Relaxed surfaces of Li2Cd5Ag5 (P3m1)

Miller indices refer to the conventional cell with roughly a = 4.6 Å, c = 11.4 Å. A slab's termination, or an adsorbate's site, needn't be the most stable one. Unless it was free, the lattice is the bulk crystal's, which may come from another functional.

A (11-20) slab (25 Ag, 25 Cd and 10 Li atoms), relaxed in r2SCAN+rVV10:
60
Lattice="8.0605 0 0 0 11.3784 0 0 0 23.7075" pbc="T T F"
Li 8.032 11.129 6.84
Cd 5.192 10.469 6.985
Cd 0.083 2.607 7.087
Li 5.373 4.787 7.11
Cd 2.651 6.657 7.132
Cd 8.044 8.238 7.093
Cd 2.656 0.983 7.158
Ag 5.404 1.847 7.294
Ag 5.252 7.712 7.306
Ag 2.569 9.47 7.278
Ag 0.156 5.413 7.412
Ag 2.605 3.844 7.493
Ag 6.815 3.762 9.368
Ag 6.642 9.501 9.363
Cd 6.838 0.905 9.508
Ag 4.019 5.663 9.461
Cd 6.69 6.565 9.461
Cd 1.261 10.568 9.479
Li 4.063 11.37 9.48
Cd 4.156 2.874 9.594
Ag 1.423 2.027 9.681
Li 1.355 4.849 9.736
Ag 1.271 7.664 9.669
Cd 3.967 8.543 9.663
Li 0.125 0.225 11.854
Cd 2.874 0.971 11.854
Ag 5.549 1.869 11.854
Cd 8.038 3.141 11.854
Ag 2.752 3.814 11.854
Li 5.43 4.72 11.854
Ag 8.038 5.932 11.854
Cd 2.758 6.589 11.854
Ag 5.436 7.464 11.854
Cd 7.917 8.786 11.854
Ag 2.55 9.6 11.854
Cd 5.384 10.419 11.854
Ag 1.423 2.027 14.027
Li 1.355 4.849 13.971
Ag 1.271 7.664 14.038
Cd 3.967 8.543 14.044
Cd 4.156 2.874 14.113
Cd 6.838 0.905 14.199
Ag 4.019 5.663 14.246
Cd 6.69 6.565 14.246
Cd 1.261 10.568 14.228
Li 4.063 11.37 14.227
Ag 6.815 3.762 14.339
Ag 6.642 9.501 14.344
Ag 2.605 3.844 16.215
Ag 0.156 5.413 16.296
Ag 5.404 1.847 16.413
Ag 5.252 7.712 16.402
Ag 2.569 9.47 16.429
Cd 2.656 0.983 16.55
Cd 0.083 2.607 16.62
Li 5.373 4.787 16.597
Cd 2.651 6.657 16.576
Cd 8.044 8.238 16.615
Cd 5.192 10.469 16.722
Li 8.032 11.129 16.867

A (01-14) slab (25 Ag, 25 Cd and 10 Li atoms), relaxed in r2SCAN+rVV10 with the first 12 atoms held:
60
Lattice="4.6537 0 0 0 19.7321 0 0 0 23.7577" pbc="T T F"
Ag 2.327 13.17 11.848
Ag 2.327 0.005 11.863
Cd 0 1.653 11.858
Ag 2.327 3.296 11.86
Li 0 4.93 11.874
Ag 2.327 6.551 11.907
Cd 0 8.194 11.91
Ag 2.327 9.843 11.902
Cd 0 11.498 11.887
Cd 0 14.808 11.858
Li 2.327 16.436 11.88
Cd 0 18.093 11.863
Li 2.327 9.838 6.936
Cd 0 14.805 7.015
Cd 0 4.941 7.11
Cd 0 1.786 7.191
Ag 2.327 6.535 7.232
Cd 0 8.14 7.193
Cd 0 11.582 7.16
Li 0 18.154 7.156
Ag 2.327 3.329 7.264
Ag 2.327 13.207 7.284
Ag 2.327 16.342 7.378
Ag 2.327 0.284 7.497
Ag 0 0.067 9.488
Cd 2.327 8.225 9.516
Ag 0 9.876 9.514
Cd 2.327 11.471 9.498
Li 0 13.169 9.521
Ag 0 16.455 9.467
Cd 2.327 18.128 9.522
Li 2.327 1.756 9.648
Ag 0 3.34 9.635
Cd 2.327 4.92 9.605
Ag 0 6.521 9.644
Cd 2.327 14.791 9.654
Ag 0 3.281 14.149
Ag 0 6.5 14.081
Li 2.327 8.084 14.089
Cd 2.327 14.882 14.081
Cd 2.327 18.1 14.132
Cd 2.327 1.679 14.226
Cd 2.327 4.888 14.229
Ag 0 16.493 14.185
Li 0 19.7 14.235
Ag 0 9.795 14.279
Cd 2.327 11.482 14.251
Ag 0 13.167 14.335
Ag 2.327 9.544 16.228
Ag 2.327 13.34 16.368
Cd 0 4.907 16.515
Ag 2.327 6.536 16.504
Ag 2.327 16.502 16.477
Ag 2.327 19.7 16.457
Cd 0 1.612 16.562
Cd 0 8.06 16.574
Li 0 11.447 16.569
Cd 0 14.888 16.704
Cd 0 18.1 16.734
Li 2.327 3.264 16.895

A (10-10) slab (15 Ag, 15 Cd and 6 Li atoms), relaxed in r2SCAN+rVV10 with the first 12 atoms held:
36
Lattice="4.6537 0 0 0 11.3784 0 0 0 25.1474" pbc="T T F"
Cd 2.327 2.867 11.23
Ag 2.327 5.651 11.23
Cd 2.327 8.52 11.23
Li 2.327 11.373 11.23
Cd 0 0.964 12.574
Ag 0 3.813 12.574
Cd 0 6.596 12.574
Ag 0 9.516 12.574
Ag 2.327 1.912 13.917
Li 2.327 4.743 13.917
Ag 2.327 7.553 13.917
Cd 2.327 10.452 13.917
Li 0 11.279 7.084
Cd 0 2.827 7.39
Cd 0 8.443 7.353
Ag 0 5.564 7.599
Ag 2.327 9.748 8.294
Cd 2.327 1.157 8.367
Cd 2.327 6.862 8.396
Ag 2.327 4.044 8.546
Cd 0 10.322 9.862
Ag 0 1.746 9.965
Li 0 4.609 10.046
Ag 0 7.374 9.985
Cd 0 8.678 15.146
Li 0 0.177 15.196
Cd 0 3.058 15.187
Ag 0 5.838 15.25
Ag 2.327 3.442 16.723
Cd 2.327 0.61 16.774
Cd 2.327 6.258 16.815
Ag 2.327 9.143 16.756
Ag 0 1.857 17.655
Ag 0 7.586 17.664
Li 0 4.679 17.878
Cd 0 10.404 17.872

A (01-12) slab (20 Ag, 20 Cd and 8 Li atoms), relaxed in r2SCAN+rVV10 with the first 20 atoms held:
48
Lattice="4.6537 0 0 0 13.9442 0 0 0 27.0024" pbc="T T F"
Cd 0 3.893 11.025
Cd 2.327 10.818 11.058
Ag 2.327 5.443 11.573
Ag 0 12.376 11.601
Cd 0 6.999 12.117
Cd 2.327 13.941 12.138
Ag 0 1.587 12.659
Ag 2.327 8.547 12.667
Cd 2.327 3.127 13.214
Li 0 10.083 13.225
Li 0 4.655 13.777
Ag 2.327 11.601 13.796
Cd 2.327 6.223 14.313
Cd 0 13.148 14.347
Ag 2.327 0.761 14.89
Ag 0 7.772 14.862
Cd 0 2.327 15.427
Cd 2.327 9.328 15.406
Ag 2.327 3.916 15.947
Ag 0 10.877 15.955
Li 0 13.939 7.174
Ag 2.327 7.201 7.671
Cd 2.327 1.681 7.796
Cd 0 8.676 7.829
Ag 0 3.1 8.327
Ag 2.327 10.132 8.269
Cd 2.327 4.639 8.716
Cd 0 11.581 8.811
Ag 2.327 13.14 9.174
Ag 0 6.199 9.27
Cd 0 0.727 9.918
Li 2.327 7.829 10.105
Li 2.327 2.35 10.542
Ag 0 9.329 10.657
Li 2.327 12.376 16.342
Cd 0 5.446 16.387
Li 2.327 6.893 16.985
Ag 0 13.917 17.099
Cd 0 8.565 17.73
Cd 2.327 1.626 17.753
Ag 2.327 10.14 18.146
Ag 0 3.22 18.154
Cd 0 11.54 18.791
Ag 2.327 13.031 18.841
Cd 2.327 4.489 19.01
Ag 0 6.063 19.114
Cd 2.327 7.626 19.556
Li 0 0.81 19.655

A (01-13) slab (20 Ag, 20 Cd and 8 Li atoms), relaxed in r2SCAN+rVV10 with the first 18 atoms held:
48
Lattice="4.6537 0 0 -2.3269 16.6029 0 0 0 25.1887" pbc="T T F"
Cd 0 11.709 10.635
Ag 2.327 13.37 10.83
Cd 0 14.99 11.069
Li 2.327 16.599 11.319
Cd 2.327 1.639 11.534
Ag 0 3.267 11.765
Cd 2.327 4.9 11.99
Ag 0 6.526 12.222
Li 2.327 8.142 12.465
Ag 0 9.743 12.724
Cd 2.327 11.369 12.957
Ag 0 13.003 13.181
Cd 2.327 14.644 13.397
Ag 0 16.305 13.592
Cd 0 1.322 13.831
Li 2.327 2.932 14.081
Cd 0 4.574 14.296
Ag 2.327 6.202 14.527
Cd 2.327 5.731 7.455
Ag 0 4.238 7.616
Ag 0 7.255 7.673
Cd 2.327 8.863 7.726
Ag 0 10.412 8.1
Cd 2.327 12.011 8.282
Li 0 13.681 8.317
Cd 2.327 15.331 8.717
Ag 2.327 0.295 9.031
Cd 0 1.897 9.133
Ag 2.327 3.562 9.367
Li 0 5.319 9.865
Ag 2.327 6.918 10.07
Cd 0 8.468 10.218
Ag 2.327 10.04 10.47
Cd 0 7.776 14.78
Ag 2.327 9.393 14.877
Li 0 10.968 15.065
Ag 2.327 12.675 15.495
Cd 0 14.422 15.822
Ag 2.327 16.058 15.917
Cd 2.327 0.99 16.348
Ag 0 2.615 16.325
Cd 2.327 4.203 16.649
Li 0 5.794 17.126
Cd 2.327 7.48 17.077
Ag 0 9.104 17.251
Ag 0 12.107 17.351
Cd 2.327 10.608 17.542
Li 2.327 13.937 17.847

A (21-30) slab (35 Ag, 35 Cd and 14 Li atoms), relaxed in r2SCAN+rVV10 with the first 28 atoms held:
84
Lattice="11.3784 0 0 0 12.3127 0 0 0 24.5553" pbc="T T F"
Cd 0.964 6.156 10.754
Ag 3.813 6.156 10.754
Cd 6.596 6.156 10.754
Ag 9.516 6.156 10.754
Ag 1.912 3.518 11.262
Li 4.743 3.518 11.262
Ag 7.553 3.518 11.262
Cd 10.452 3.518 11.262
Cd 2.867 0.879 11.77
Ag 5.651 0.879 11.77
Cd 8.52 0.879 11.77
Li 11.373 0.879 11.77
Cd 0.964 10.554 12.278
Ag 3.813 10.554 12.278
Cd 6.596 10.554 12.278
Ag 9.516 10.554 12.278
Ag 1.912 7.915 12.785
Li 4.743 7.915 12.785
Ag 7.553 7.915 12.785
Cd 10.452 7.915 12.785
Cd 2.867 5.277 13.293
Ag 5.651 5.277 13.293
Cd 8.52 5.277 13.293
Li 11.373 5.277 13.293
Cd 0.964 2.638 13.801
Ag 3.813 2.638 13.801
Cd 6.596 2.638 13.801
Ag 9.516 2.638 13.801
Li 11.225 0.067 7.145
Cd 2.781 12.23 7.382
Cd 8.383 12.171 7.376
Cd 6.686 9.524 7.566
Cd 0.993 9.61 7.609
Ag 5.524 12.09 7.601
Ag 9.547 9.603 7.705
Ag 3.872 9.641 7.834
Li 4.8 6.959 8.115
Cd 10.477 6.992 8.086
Ag 1.923 7.028 8.27
Ag 7.663 7.022 8.27
Li 11.355 4.311 8.472
Cd 8.499 4.388 8.608
Cd 2.866 4.387 8.675
Ag 5.646 4.374 8.865
Cd 1.124 1.825 9.106
Cd 6.796 1.839 9.068
Ag 9.672 1.858 9.08
Ag 3.999 1.826 9.201
Cd 10.277 11.481 9.721
Ag 1.699 11.417 9.809
Ag 7.296 11.433 9.835
Li 4.552 11.425 9.911
Ag 5.625 8.791 10.213
Li 11.321 8.82 10.218
Cd 2.829 8.8 10.271
Cd 8.501 8.837 10.273
Li 4.812 12.296 14.18
Ag 7.617 0.014 14.313
Cd 10.541 0.051 14.326
Ag 1.997 12.253 14.287
Cd 3.125 9.616 14.731
Cd 8.743 9.734 14.718
Li 0.25 9.707 14.776
Ag 5.899 9.76 14.883
Ag 3.494 6.932 15.449
Ag 9.217 7.015 15.427
Cd 0.68 6.928 15.517
Cd 6.332 6.992 15.466
Ag 1.804 4.388 15.797
Ag 7.508 4.446 15.787
Li 4.668 4.402 15.922
Cd 10.319 4.441 15.955
Ag 5.539 1.67 16.176
Cd 2.753 1.811 16.405
Cd 8.389 1.872 16.484
Li 11.257 1.888 16.631
Ag 3.86 11.535 16.626
Ag 9.504 11.615 16.833
Cd 0.998 11.634 16.98
Cd 6.664 11.574 17.023
Ag 7.66 8.94 17.086
Ag 1.896 8.96 17.054
Cd 10.479 8.971 17.23
Li 4.76 8.84 17.276

A (11-24) slab (30 Ag, 30 Cd and 12 Li atoms), relaxed in r2SCAN+rVV10 with the first 32 atoms held:
72
Lattice="8.0605 0 0 0 14.7002 0 0 0 25.7666" pbc="T T F"
Ag 4.03 2.901 10.764
Cd 0 6.594 10.779
Li 4.03 10.277 10.785
Cd 0 13.972 10.802
Ag 2.687 0.005 11.401
Cd 6.717 3.632 11.362
Ag 2.687 7.366 11.41
Cd 6.717 11.027 11.399
Li 5.374 0.725 11.99
Ag 1.343 4.373 11.968
Cd 5.374 8.09 12.003
Ag 1.343 11.76 11.999
Ag 0 1.428 12.565
Cd 4.03 5.121 12.58
Li 0 8.803 12.586
Cd 4.03 12.499 12.603
Cd 2.687 2.159 13.163
Ag 6.717 5.892 13.211
Cd 2.687 9.554 13.2
Ag 6.717 13.232 13.202
Ag 5.374 2.9 13.769
Cd 1.343 6.617 13.804
Ag 5.374 10.287 13.8
Li 1.343 13.952 13.791
Cd 0 3.648 14.381
Li 4.03 7.33 14.387
Cd 0 11.026 14.404
Ag 4.03 14.655 14.366
Cd 6.717 0.686 14.964
Ag 2.687 4.419 15.012
Cd 6.717 8.08 15.001
Ag 2.687 11.758 15.003
Cd 7.824 2.131 7.457
Cd 6.687 13.884 7.908
Ag 2.388 2.799 8.151
Ag 2.822 10.086 8.154
Ag 1.313 0 8.381
Li 5.284 3.638 8.362
Cd 5.427 11.106 8.38
Li 0.215 11.496 8.384
Ag 1.356 7.504 8.517
Cd 4.194 7.801 8.711
Cd 3.983 0.658 8.85
Ag 0.07 4.472 8.975
Cd 2.79 5.207 9.444
Ag 6.687 8.795 9.538
Cd 2.674 12.53 9.503
Ag 6.486 1.399 9.752
Ag 5.478 5.831 10.124
Li 1.245 2.136 10.334
Cd 1.199 9.605 10.297
Ag 5.304 13.268 10.276
Ag 1.401 1.408 15.523
Li 5.481 12.555 15.461
Cd 5.428 5.065 15.61
Ag 1.266 8.769 15.648
Ag 0.246 13.252 16.021
Cd 4.017 2.217 16.302
Cd 3.866 9.533 16.319
Li 7.88 5.989 16.668
Ag 6.617 10.202 16.79
Ag 6.725 2.917 16.882
Cd 2.595 6.599 16.902
Cd 2.743 14.049 16.922
Ag 5.271 7.334 17.214
Ag 5.392 0.061 17.426
Cd 1.382 3.618 17.41
Li 1.38 11.023 17.403
Ag 4.303 11.917 17.636
Cd 0.068 0.705 17.927
Li 4.332 4.512 18.109
Cd 6.908 12.571 18.293

A (12-32) slab (35 Ag, 35 Cd and 14 Li atoms), relaxed in r2SCAN+rVV10 with the first 32 atoms held:
84
Lattice="12.3127 0 0 3.5179 11.7792 0 0 0 24.4531" pbc="T T F"
Cd 6.156 1.851 10.383
Cd 14.072 7.685 10.398
Ag 8.795 2.897 10.628
Ag 4.397 8.741 10.641
Cd 11.433 3.951 10.872
Cd 7.036 9.806 10.881
Ag 1.759 4.996 11.117
Ag 9.674 10.899 11.114
Cd 8.795 0.156 11.362
Li 4.397 6.026 11.367
Li 11.433 1.177 11.614
Ag 7.036 7.035 11.623
Cd 1.759 2.245 11.854
Cd 9.674 8.079 11.869
Ag 4.397 3.291 12.1
Ag 12.313 9.135 12.112
Cd 7.036 4.345 12.343
Cd 14.951 10.2 12.352
Ag 9.674 5.39 12.589
Ag 5.277 11.293 12.585
Cd 4.397 0.55 12.834
Li 12.313 6.42 12.839
Li 7.036 1.571 13.086
Ag 2.638 7.429 13.094
Cd 9.674 2.639 13.326
Cd 5.277 8.473 13.341
Ag 12.313 3.685 13.571
Ag 7.915 9.529 13.583
Cd 2.638 4.739 13.815
Cd 10.554 10.594 13.824
Ag 5.277 5.784 14.06
Ag 13.192 11.687 14.057
Li 15.819 11.743 7.175
Cd 2.775 1.096 7.642
Ag 8.189 5.874 7.65
Cd 10.749 6.994 7.582
Ag 5.421 2.07 7.784
Ag 13.288 8.164 7.797
Cd 8.013 3.108 7.882
Cd 3.624 8.925 7.89
Ag 6.134 10.127 8.206
Li 7.999 0.294 8.323
Ag 10.55 4.28 8.269
Li 13.248 5.28 8.329
Cd 8.801 11.089 8.332
Cd 10.494 1.514 8.812
Cd 6.116 7.34 8.777
Ag 3.565 6.247 8.855
Ag 8.687 8.372 9.048
Ag 0.787 2.504 9.089
Cd 3.448 3.528 9.291
Cd 11.31 9.448 9.32
Ag 6.105 4.628 9.526
Ag 13.981 10.534 9.46
Cd 4.324 11.539 9.892
Li 8.832 5.654 10.082
Li 3.535 0.752 10.263
Ag 11.499 6.651 10.299
Li 7.923 6.804 14.096
Cd 12.249 0.969 14.193
Li 2.59 1.922 14.451
Ag 10.608 7.798 14.584
Cd 5.361 3.006 14.905
Cd 13.291 8.891 14.946
Ag 8.05 4.106 15.111
Ag 3.668 10.005 15.122
Cd 10.679 5.084 15.423
Ag 13.263 6.171 15.459
Ag 5.305 0.27 15.559
Cd 6.261 10.907 15.593
Cd 7.863 1.404 15.866
Li 3.509 7.316 15.895
Ag 6.288 8.12 15.896
Li 10.517 2.347 16.309
Cd 13.134 3.515 16.391
Ag 3.445 4.526 16.429
Cd 8.821 9.342 16.387
Ag 11.376 10.447 16.44
Ag 8.636 6.576 16.545
Cd 6.078 5.439 16.733
Ag 0.708 0.713 16.799
Cd 14.014 11.264 16.783
Cd 3.355 1.76 17.029
Li 11.461 7.642 17.161

A (12-33) slab (40 Ag, 40 Cd and 16 Li atoms), relaxed in r2SCAN+rVV10 with the first 36 atoms held:
96
Lattice="12.3127 0 0 -0.8795 12.2618 0 0 0 25.5756" pbc="T T F"
Li 7.915 0.563 10.722
Cd 10.554 1.652 10.831
Ag 0.879 2.72 10.95
Cd 3.518 3.795 11.065
Ag 6.156 4.863 11.183
Li 8.795 5.915 11.308
Ag 11.433 6.947 11.441
Cd 1.759 8.013 11.56
Ag 4.397 9.09 11.674
Cd 7.036 10.177 11.785
Ag 9.674 11.29 11.885
Cd 0.879 0.087 12.007
Li 3.518 1.131 12.135
Cd 6.156 2.22 12.245
Ag 8.795 3.288 12.363
Cd 11.433 4.363 12.478
Ag 1.759 5.43 12.597
Li 4.397 6.483 12.721
Ag 7.036 7.515 12.854
Cd 9.674 8.581 12.973
Ag 0 9.658 13.088
Cd 2.638 10.744 13.199
Ag 5.277 11.858 13.299
Cd 8.795 0.654 13.421
Li 11.433 1.698 13.549
Cd 1.759 2.787 13.659
Ag 4.397 3.856 13.777
Cd 7.036 4.931 13.892
Ag 9.674 5.998 14.011
Li 0 7.051 14.135
Ag 2.638 8.083 14.268
Cd 5.277 9.149 14.387
Ag 7.915 10.226 14.501
Cd 10.554 11.312 14.612
Ag 1.759 0.164 14.712
Cd 4.397 1.222 14.834
Cd 2.821 6.384 7.518
Ag 0.248 5.308 7.625
Ag 5.418 7.483 7.644
Cd 8.031 8.51 7.617
Ag 10.668 9.553 7.829
Li 3.636 11.792 7.765
Cd 0.955 10.623 7.856
Cd 7.12 0.663 8.139
Ag 9.744 1.645 8.237
Cd 0.039 2.614 8.206
Li 5.295 4.726 8.382
Ag 2.602 3.745 8.451
Cd 10.471 6.842 8.6
Ag 7.864 5.875 8.709
Ag 0.737 7.931 8.736
Cd 3.385 9.066 8.828
Ag 6.006 10.157 8.898
Cd 8.652 11.182 8.957
Li 11.263 12.198 9.083
Cd 2.495 1.032 9.169
Ag 5.094 2.121 9.454
Cd 7.789 3.241 9.539
Ag 10.471 4.288 9.68
Li 0.933 5.401 10.063
Ag 3.669 6.443 10.204
Cd 6.256 7.54 10.249
Ag 8.928 8.578 10.333
Cd 11.541 9.662 10.455
Ag 1.842 10.796 10.55
Cd 4.44 11.795 10.581
Li 7.004 2.218 14.847
Cd 9.626 3.308 15.068
Ag -0.101 4.374 15.098
Cd 2.555 5.395 15.207
Ag 5.134 6.516 15.263
Li 7.866 7.541 15.37
Ag 10.572 8.606 15.682
Cd 0.953 9.748 15.921
Ag 3.686 10.832 15.978
Ag 9.81 0.752 16.248
Cd 6.304 11.851 16.234
Cd 0.113 1.853 16.474
Cd 5.379 3.891 16.608
Li 2.777 2.771 16.745
Ag 8.048 4.96 16.711
Ag 0.936 7.108 16.702
Cd 10.633 6.019 16.837
Li 3.489 8.285 17.046
Ag 6.252 9.148 16.989
Ag 11.36 11.436 17.244
Cd 8.808 10.351 17.289
Ag 5.134 1.147 17.442
Cd 7.737 2.241 17.501
Cd 1.714 12.22 17.481
Cd 0.733 4.529 17.793
Ag 3.373 5.541 17.804
Ag 8.6 7.627 17.809
Li 10.385 3.298 17.94
Cd 6.02 6.529 17.952
Li 11.484 8.732 18.244

A (10-12) slab (20 Ag, 20 Cd and 8 Li atoms), relaxed in r2SCAN+rVV10 with the first 24 atoms held:
48
Lattice="4.6537 0 0 0 13.9442 0 0 0 25.945" pbc="T T F"
Ag 0 0.005 10.522
Ag 2.327 2.282 10.489
Ag 0 4.61 10.492
Ag 2.327 6.988 10.53
Li 0 9.281 10.508
Ag 2.327 11.621 10.519
Cd 0 2.276 12.131
Cd 2.327 4.622 12.147
Cd 0 6.976 12.168
Cd 2.327 9.295 12.164
Cd 0 11.624 12.168
Li 2.327 13.932 12.156
Ag 2.327 2.28 13.78
Ag 0 4.659 13.819
Li 2.327 6.951 13.796
Ag 0 9.291 13.808
Ag 2.327 11.619 13.811
Ag 0 13.896 13.777
Cd 0 2.293 15.436
Li 0 11.602 15.445
Cd 2.327 13.89 15.42
Cd 2.327 4.646 15.456
Cd 0 6.965 15.453
Cd 2.327 9.294 15.456
Li 2.327 11.554 6.862
Ag 0 0.421 7.309
Ag 2.327 2.24 7.348
Ag 0 3.989 7.268
Ag 2.327 7.273 7.252
Ag 0 9.18 7.383
Cd 0 6.69 8.644
Cd 2.327 4.678 8.726
Cd 0 11.721 8.662
Cd 2.327 13.849 8.824
Cd 2.327 9.453 8.88
Li 0 2.273 9.098
Ag 0 0.107 17.149
Li 0 4.602 17.066
Ag 2.327 6.987 17.143
Ag 2.327 11.526 17.065
Ag 2.327 2.305 17.181
Ag 0 9.278 17.179
Cd 0 11.667 18.643
Cd 0 6.879 18.732
Cd 2.327 13.806 18.745
Cd 0 2.451 18.824
Cd 2.327 4.657 18.78
Li 2.327 9.321 18.808

A (22-41) slab (45 Ag, 45 Cd and 18 Li atoms), relaxed in r2SCAN+rVV10 with the first 40 atoms held:
108
Lattice="8.0605 0 0 4.0303 22.8754 0 0 0 24.7195" pbc="T T F"
Cd 6.717 12.042 10.479
Ag 9.404 12.984 10.575
Cd 4.03 13.934 10.672
Ag 6.717 14.876 10.768
Li 9.404 15.801 10.863
Ag 4.03 16.705 10.955
Cd 6.717 17.644 11.052
Ag 9.404 18.596 11.149
Cd 4.03 19.558 11.247
Ag 6.717 20.549 11.349
Cd 9.404 21.481 11.444
Li 4.03 22.397 11.538
Cd 2.687 0.486 11.636
Ag 5.374 1.428 11.732
Cd 8.061 2.378 11.83
Ag 2.687 3.32 11.926
Li 5.374 4.245 12.021
Ag 8.061 5.148 12.113
Cd 2.687 6.088 12.209
Ag 5.374 7.04 12.306
Cd 8.061 8.002 12.405
Ag 2.687 8.993 12.506
Cd 5.374 9.925 12.601
Li 8.061 10.841 12.695
Cd 2.687 11.805 12.794
Ag 5.374 12.748 12.89
Cd 8.061 13.698 12.987
Ag 2.687 14.639 13.083
Li 5.374 15.565 13.178
Ag 8.061 16.468 13.27
Cd 10.747 17.408 13.366
Ag 5.374 18.36 13.464
Cd 8.061 19.321 13.562
Ag 10.747 20.313 13.663
Cd 5.374 21.244 13.759
Li 8.061 22.16 13.852
Cd 6.717 0.249 13.951
Ag 1.343 1.192 14.047
Cd 4.03 2.142 14.144
Ag 6.717 3.083 14.241
Li 5.311 4.692 7.399
Cd 7.913 2.822 7.451
Cd 2.687 6.682 7.478
Ag 2.411 3.906 7.691
Ag 8.101 5.606 7.652
Ag 5.357 7.53 7.724
Cd 8.03 8.427 7.67
Cd 5.284 10.336 7.842
Li 8.035 11.269 7.789
Ag 2.593 9.477 7.925
Cd 2.668 12.309 8.075
Ag 5.364 13.119 8.298
Cd 8.01 14.095 8.276
Li 5.356 16.009 8.479
Ag 10.619 15.108 8.599
Cd 10.752 17.916 8.629
Ag 8.141 16.839 8.78
Cd 8.018 19.67 8.808
Ag 5.343 18.819 8.875
Cd 5.275 21.614 9.008
Li 8.026 22.517 8.979
Ag 10.639 20.723 9.051
Cd 6.718 0.682 9.221
Ag 1.42 1.509 9.367
Cd 4.031 2.456 9.414
Ag 6.544 3.531 9.759
Ag 3.956 5.289 9.776
Li 1.223 4.425 9.908
Cd 6.643 6.305 9.92
Ag 1.288 7.23 10.002
Cd 3.975 8.195 10.108
Ag 6.649 9.223 10.177
Cd 9.314 10.16 10.283
Li 3.992 11.044 10.354
Li 1.334 4.039 14.206
Ag 4.01 4.927 14.479
Cd 6.694 5.859 14.5
Ag 1.336 6.825 14.619
Cd 4.034 7.812 14.697
Ag 6.729 8.769 14.803
Cd 9.417 9.721 14.928
Li 4.176 10.653 14.941
Cd 6.876 11.589 14.989
Ag 9.435 12.569 15.248
Cd 3.952 13.579 15.404
Ag 6.648 14.426 15.38
Ag 4.187 16.324 15.461
Li 9.429 15.395 15.584
Ag 9.453 18.236 15.747
Cd 6.818 17.238 15.789
Cd 4.064 19.089 15.978
Ag 6.699 20.107 15.957
Cd 9.37 20.997 16.194
Cd 2.738 0.073 16.345
Ag 5.42 0.919 16.305
Ag 2.559 2.946 16.361
Li 4.051 21.909 16.374
Cd 8.034 1.897 16.541
Ag 8.163 4.712 16.556
Li 5.38 3.764 16.742
Ag 5.38 6.6 16.881
Cd 2.712 5.678 16.967
Cd 8.052 7.523 17.146
Ag 2.676 8.484 17.111
Ag 5.517 12.166 17.24
Cd 2.878 11.284 17.294
Cd 5.415 9.346 17.363
Li 8.105 10.52 17.428

A (11-23) slab (30 Ag, 30 Cd and 12 Li atoms), relaxed in r2SCAN+rVV10 with the first 27 atoms held:
72
Lattice="8.0605 0 0 4.0303 13.349 0 0 0 26.2904" pbc="T T F"
Ag 4.03 1.167 11.129
Ag 2.687 5.678 11.167
Ag 9.404 10.111 11.157
Cd 6.717 1.972 11.623
Cd 5.374 6.476 11.656
Cd 4.03 10.925 11.656
Ag 1.343 2.788 12.124
Li 8.061 7.261 12.138
Ag 6.717 11.732 12.151
Cd 4.03 3.612 12.629
Cd 2.687 8.087 12.645
Li 9.404 12.525 12.638
Ag 5.374 8.894 13.14
Ag 4.03 13.299 13.112
Ag 6.717 4.461 13.15
Cd 2.687 0.755 13.607
Cd 9.404 5.259 13.64
Cd 8.061 9.708 13.64
Ag 5.374 1.571 14.107
Li 4.03 6.044 14.121
Ag 10.747 10.515 14.134
Cd 8.061 2.395 14.613
Cd 6.717 6.87 14.628
Li 5.374 11.308 14.621
Ag 2.687 3.244 15.133
Ag 9.404 7.678 15.124
Ag 8.061 12.082 15.096
Ag 2.531 7.964 7.489
Cd 5.124 8.874 7.703
Cd 6.751 4.417 7.787
Li 7.969 9.506 7.924
Cd 11.912 13.27 7.897
Ag 9.349 5.436 8.194
Cd 4.096 5.824 8.417
Ag 2.423 0.688 8.574
Cd 10.684 10.599 8.561
Li 5.325 1.582 8.657
Ag 8.123 2.393 9.148
Ag 6.644 6.932 9.069
Ag 5.429 11.288 9.099
Cd 2.712 3.283 9.488
Cd 8.086 12.046 9.533
Cd 9.229 7.702 9.802
Ag 5.339 3.982 10.184
Li 3.936 8.396 10.176
Ag 10.605 12.89 10.313
Cd 8.052 4.846 10.676
Cd 6.692 9.291 10.654
Li 1.254 0.332 10.813
Cd 10.782 12.905 15.543
Cd 4.098 8.528 15.631
Cd 5.39 4.026 15.671
Ag 1.417 0.387 16.022
Li 8.189 4.863 16.061
Ag 6.763 9.337 16.131
Li 9.453 10.113 16.382
Cd 2.843 5.695 16.505
Cd 3.997 1.204 16.771
Ag 6.651 1.994 17.208
Ag 5.384 6.501 17.192
Ag 3.892 10.796 17.235
Cd 1.357 2.676 17.742
Cd 7.99 7.337 17.745
Cd 6.657 11.75 17.652
Ag 2.64 8.153 17.977
Ag 9.486 12.417 17.97
Li 4.076 3.75 18.303
Cd 6.894 4.504 18.49
Cd 4.115 13.291 18.451
Li 5.506 8.999 18.629
Ag 8.512 9.895 18.68
Ag 9.555 5.289 18.798
